Relaxed structures from a DFT study of F on O's site in Al2O3 (R-3c)

They can include metastable forms and reference structures, such as a clean host or a free molecule. Learned potentials proposed many of the starting structures, and made any amorphous part.

A periodic cell (Al76FO113, charge +1), relaxed in r2SCAN:
190
Lattice="4.7594 10.9914 -4.332 7.1392 -9.6175 -4.332 -11.8986 -1.3739 -4.332" pbc="T T T"
O -0.73 -1.489 -11.914
O 1.646 0.114 -11.918
O -0.925 1.37 -11.908
Al -0.002 -0.004 -11.07
Al 0.003 -2.746 -10.586
Al -2.383 1.373 -10.58
Al 2.38 1.374 -10.587
O -3.83 -4.133 -9.758
O 3.302 0.001 -9.75
O -1.629 -5.352 -9.731
O 0.926 -4.118 -9.744
O -1.652 -2.853 -9.748
O 3.114 -2.862 -9.746
O -4.032 -1.265 -9.748
O 0.73 -1.262 -9.749
O 5.491 -1.267 -9.748
O -1.458 0.001 -9.745
O -4.034 1.261 -9.744
O 0.73 1.264 -9.747
O 5.486 1.261 -9.747
O -1.65 2.859 -9.743
O 3.108 2.86 -9.746
O -3.839 4.121 -9.743
O 0.922 4.123 -9.747
O -1.65 5.383 -9.745
Al -4.761 -5.495 -8.905
Al 0.02 -5.486 -8.888
Al -2.381 -1.37 -8.906
Al 2.382 -1.375 -8.914
Al 7.14 -1.38 -8.91
Al -4.758 2.747 -8.905
Al 0 2.748 -8.907
Al 4.759 2.747 -8.907
Al -2.38 6.868 -8.904
Al -4.762 -8.25 -8.383
Al -2.376 -4.109 -8.412
Al 2.385 -4.12 -8.422
Al -4.758 0.003 -8.422
Al -0.003 -0.002 -8.424
Al 4.763 -0.004 -8.426
Al 9.519 -0.001 -8.425
Al -2.379 4.121 -8.417
Al 2.38 4.126 -8.425
Al -4.759 8.242 -8.419
O -0.927 -9.613 -7.589
O -3.109 -8.352 -7.583
O -5.486 -6.759 -7.582
O -0.732 -6.758 -7.586
O -3.299 -5.5 -7.592
O 1.46 -5.495 -7.58
O -5.486 -4.235 -7.584
O -0.726 -4.23 -7.574
O 4.037 -4.236 -7.581
O -3.113 -2.634 -7.582
O 1.652 -2.637 -7.582
O 6.417 -2.647 -7.581
O -5.686 -1.371 -7.582
O -0.923 -1.373 -7.581
O 3.841 -1.378 -7.586
O 8.599 -1.382 -7.587
O -3.11 -0.11 -7.581
O 1.65 -0.114 -7.586
O 6.411 -0.117 -7.581
O -5.499 1.485 -7.582
O -0.725 1.484 -7.575
O 4.029 1.487 -7.579
O 8.788 1.481 -7.579
O -3.305 2.747 -7.579
O 1.46 2.75 -7.579
O 6.213 2.748 -7.577
O -5.493 4.008 -7.574
O -0.723 4.009 -7.572
O 4.025 4.011 -7.569
O 8.786 4.007 -7.574
O -7.872 5.598 -7.581
O -3.106 5.605 -7.577
O 1.652 5.606 -7.576
O -5.683 6.868 -7.58
O -0.92 6.87 -7.578
O -3.109 8.132 -7.582
Al 2.376 1.37 -6.779
Al -7.142 -6.871 -6.735
Al -2.378 -6.867 -6.736
Al 2.374 -6.874 -6.737
Al -4.761 -2.748 -6.739
Al -0.001 -2.744 -6.739
Al 4.765 -2.746 -6.742
Al 9.521 -2.732 -6.741
Al -7.147 1.365 -6.746
Al -2.382 1.375 -6.741
Al 7.138 1.37 -6.741
Al -4.757 5.497 -6.737
Al 0.001 5.499 -6.742
Al 4.766 5.506 -6.749
Al -2.382 9.618 -6.744
Al 2.376 -9.62 -6.256
Al -4.76 -5.494 -6.253
Al 4.729 -5.48 -6.251
Al -7.144 -1.381 -6.254
Al -2.383 -1.372 -6.257
Al 2.381 -1.391 -6.27
Al 7.144 -1.376 -6.26
Al -4.765 2.746 -6.254
Al 0 2.741 -6.257
Al 4.762 2.746 -6.256
Al -2.376 6.867 -6.255
Al 2.378 6.893 -6.274
Al 7.143 6.87 -6.252
Al 0 -5.491 -6.249
Al -9.481 2.827 -6.179
O 3.102 -8.133 -5.412
O 0.916 -6.869 -5.413
O 5.655 -6.859 -5.392
O -1.652 -5.606 -5.415
O 3.098 -5.606 -5.411
O 7.876 -5.622 -5.442
O -8.789 -4.009 -5.414
O -4.03 -4.01 -5.416
O 0.729 -4.007 -5.413
O 5.49 -4.016 -5.415
O 3.306 -2.752 -5.417
O -6.219 -2.75 -5.416
O -1.459 -2.742 -5.416
O -8.795 -1.483 -5.418
O -4.036 -1.484 -5.417
O 0.733 -1.482 -5.417
O 5.498 -1.495 -5.418
O -6.426 0.115 -5.42
O -1.654 0.113 -5.413
O 3.131 0.094 -5.438
O -8.631 1.379 -5.444
O -3.844 1.374 -5.415
O 0.934 1.366 -5.405
O 5.678 1.372 -5.415
O -6.428 2.638 -5.423
O -1.649 2.633 -5.412
O 3.092 2.636 -5.388
O -4.032 4.23 -5.413
O 0.751 4.206 -5.386
O 5.477 4.234 -5.403
O -1.447 5.485 -5.41
O 3.32 5.531 -5.431
O 0.74 6.744 -5.408
O 5.494 6.761 -5.412
O 3.111 8.361 -5.419
O 0.921 9.614 -5.416
Al 2.43 4.194 -4.651
Al 4.743 -8.252 -4.56
Al -2.379 -4.117 -4.581
Al 2.376 -4.119 -4.57
Al -9.526 -0.004 -4.573
Al -4.767 -0.001 -4.576
Al -0.011 -0.008 -4.576
Al 4.789 -0.018 -4.578
Al -2.383 4.114 -4.576
Al 4.761 8.246 -4.575
Al 2.422 1.265 -4.174
Al 2.376 -6.87 -4.086
Al 4.759 -2.755 -4.089
Al -4.762 -2.746 -4.092
Al 0.002 -2.746 -4.093
Al -7.139 1.376 -4.089
Al -2.39 1.372 -4.094
Al -0.003 5.484 -4.085
Al 4.775 5.504 -4.088
O -0.922 -4.116 -3.255
O -3.11 -2.855 -3.25
O -5.493 -1.26 -3.253
O -0.728 -1.257 -3.25
O 4.031 -1.263 -3.254
O 1.463 0.001 -3.255
O -5.493 1.264 -3.252
O 4.011 1.261 -3.258
O 3.784 4.099 -3.258
O 1.651 -5.384 -3.246
O 3.838 -4.124 -3.247
O 1.651 -2.858 -3.249
O -3.306 0.002 -3.249
O -0.733 1.269 -3.244
F 1.588 2.75 -3.249
O -3.11 2.859 -3.244
O -0.913 4.103 -3.24
O 1.659 5.326 -3.241
Al -2.384 -1.366 -2.409
Al 2.382 -1.381 -2.404
Al -0.116 2.73 -2.325
Al -0.004 -0.012 -1.923
O 0.922 -1.373 -1.085
O -1.653 -0.106 -1.083
O 0.715 1.492 -1.093

A periodic cell (Al76FO113, charge -1), relaxed in r2SCAN:
190
Lattice="4.7594 10.9914 -4.332 7.1392 -9.6175 -4.332 -11.8986 -1.3739 -4.332" pbc="T T T"
O -0.723 -1.493 -11.908
O 1.647 0.097 -11.914
O -0.919 1.361 -11.911
Al -0.001 -0.004 -11.069
Al 0.011 -2.752 -10.573
Al -2.378 1.372 -10.586
Al 2.375 1.375 -10.592
O 3.123 -2.801 -9.773
O 0.729 -1.246 -9.753
O 3.309 0.018 -9.752
O 5.487 1.272 -9.752
O -1.625 -5.389 -9.737
O -3.823 -4.123 -9.744
O 0.956 -4.109 -9.72
O -1.637 -2.861 -9.737
O -4.024 -1.265 -9.74
O 5.498 -1.254 -9.747
O -1.458 0 -9.736
O -4.029 1.256 -9.743
O 0.724 1.266 -9.743
O -1.651 2.856 -9.733
O 3.091 2.853 -9.732
O -3.84 4.12 -9.736
O 0.899 4.12 -9.748
O -1.652 5.382 -9.738
Al 0.068 -5.569 -8.857
Al -4.758 -5.495 -8.907
Al -2.375 -1.38 -8.899
Al 7.153 -1.367 -8.908
Al 2.377 -1.312 -8.906
Al -4.76 2.739 -8.909
Al -0.007 2.747 -8.898
Al 4.767 2.766 -8.916
Al -2.382 6.869 -8.912
Al 2.476 -3.977 -8.481
Al -4.779 -8.252 -8.428
Al -2.36 -4.14 -8.421
Al -4.756 -0.006 -8.431
Al -0.007 0.009 -8.417
Al 4.775 0.018 -8.425
Al 9.527 -0.002 -8.418
Al -2.381 4.12 -8.422
Al 2.376 4.124 -8.422
Al -4.756 8.239 -8.425
O 4.188 -4.143 -7.677
O -0.94 -9.633 -7.588
O -3.15 -8.385 -7.574
O -5.499 -6.761 -7.582
O -0.882 -6.837 -7.602
O -3.323 -5.492 -7.577
O -5.493 -4.229 -7.581
O -0.722 -4.228 -7.556
O -3.105 -2.642 -7.582
O 6.448 -2.616 -7.58
O 1.646 -2.535 -7.616
O -5.682 -1.379 -7.59
O -0.922 -1.369 -7.574
O 8.618 -1.373 -7.574
O 3.852 -1.344 -7.579
O -3.111 -0.111 -7.575
O 1.652 -0.066 -7.588
O 6.425 -0.102 -7.585
O -5.485 1.475 -7.6
O -0.736 1.489 -7.57
O 4.035 1.495 -7.582
O 8.805 1.463 -7.557
O -3.306 2.75 -7.571
O 1.451 2.759 -7.576
O 6.217 2.759 -7.588
O -5.49 4.008 -7.578
O -0.732 4.011 -7.575
O 4.028 4.018 -7.587
O -7.856 5.6 -7.572
O -3.107 5.611 -7.581
O 1.645 5.607 -7.58
O -5.678 6.867 -7.58
O -0.918 6.871 -7.587
O -3.1 8.138 -7.588
O 8.805 3.981 -7.54
Al 2.118 -6.697 -7.082
F 2.135 -4.79 -6.986
Al -7.142 1.354 -6.763
Al 7.145 1.387 -6.751
Al -4.759 5.494 -6.755
Al -7.152 -6.876 -6.744
Al -2.449 -6.896 -6.738
Al 9.534 -2.754 -6.729
Al -4.758 -2.748 -6.746
Al 0.01 -2.741 -6.727
Al 4.797 -2.724 -6.744
Al -2.387 1.375 -6.727
Al 2.384 1.393 -6.741
Al 0.003 5.498 -6.738
Al 4.77 5.496 -6.747
Al -2.368 9.628 -6.746
Al -4.777 -5.488 -6.259
Al -0.076 -5.521 -6.281
Al -7.146 -1.387 -6.265
Al -2.384 -1.37 -6.253
Al 2.383 -1.362 -6.262
Al 7.162 -1.369 -6.257
Al -4.772 2.752 -6.256
Al 4.768 2.751 -6.269
Al -2.36 6.885 -6.268
Al 2.386 6.869 -6.253
Al 7.14 6.866 -6.265
Al 2.396 -9.566 -6.241
Al 4.735 -5.506 -6.234
Al -9.509 2.746 -6.245
Al -0.006 2.753 -6.249
O -6.449 2.58 -5.491
O 3.127 -8.173 -5.359
O 5.691 -6.883 -5.419
O 0.923 -6.844 -5.439
O -1.687 -5.61 -5.41
O 7.874 -5.611 -5.409
O -8.796 -4.01 -5.407
O -4.037 -4.009 -5.414
O 0.668 -3.999 -5.367
O 5.503 -4 -5.417
O -6.222 -2.755 -5.425
O -1.476 -2.733 -5.405
O 3.303 -2.746 -5.424
O -8.798 -1.494 -5.423
O -4.037 -1.485 -5.419
O 0.727 -1.472 -5.416
O 5.5 -1.479 -5.421
O -6.424 0.084 -5.429
O -1.664 0.12 -5.413
O 3.106 0.117 -5.418
O -8.619 1.341 -5.435
O -3.854 1.381 -5.406
O 0.915 1.38 -5.41
O 5.683 1.372 -5.425
O -1.66 2.645 -5.405
O 3.11 2.638 -5.423
O 0.735 4.234 -5.412
O 5.488 4.231 -5.414
O -4.02 4.263 -5.414
O -1.43 5.504 -5.442
O 3.303 5.494 -5.413
O 0.741 6.762 -5.413
O 5.49 6.757 -5.41
O 3.112 8.351 -5.41
O 0.927 9.618 -5.418
O 3.241 -5.606 -5.226
Al 4.752 -8.252 -4.568
Al -2.387 -4.115 -4.569
Al 2.374 -4.138 -4.584
Al -9.536 -0.014 -4.577
Al -4.781 -0.011 -4.571
Al -0.016 0.005 -4.573
Al 4.76 0 -4.582
Al -2.357 4.149 -4.569
Al 2.383 4.118 -4.57
Al 4.761 8.24 -4.568
Al 2.422 -6.875 -4.163
Al -0.007 -2.752 -4.084
Al 4.753 -2.755 -4.092
Al -4.762 -2.747 -4.093
Al -7.18 1.363 -4.105
Al -2.409 1.4 -4.07
Al 2.372 1.371 -4.094
Al 0.009 5.499 -4.084
Al 4.757 5.489 -4.093
O -5.486 -1.277 -3.253
O 4.025 -1.263 -3.256
O 1.449 0 -3.25
O -5.519 1.207 -3.268
O 4.026 1.253 -3.266
O -3.173 2.909 -3.254
O 1.65 2.854 -3.252
O -0.905 4.106 -3.252
O 3.83 4.112 -3.264
O 1.651 -5.387 -3.242
O -0.935 -4.121 -3.235
O 3.845 -4.091 -3.203
O -3.113 -2.857 -3.248
O 1.646 -2.854 -3.246
O -0.737 -1.262 -3.247
O -3.305 0.008 -3.248
O -0.746 1.266 -3.248
O 1.658 5.384 -3.242
Al -2.391 -1.37 -2.403
Al 2.373 -1.377 -2.411
Al 0.002 2.745 -2.406
Al -0.008 -0.006 -1.925
O 0.917 -1.378 -1.083
O -1.645 -0.121 -1.077
O 0.723 1.474 -1.089
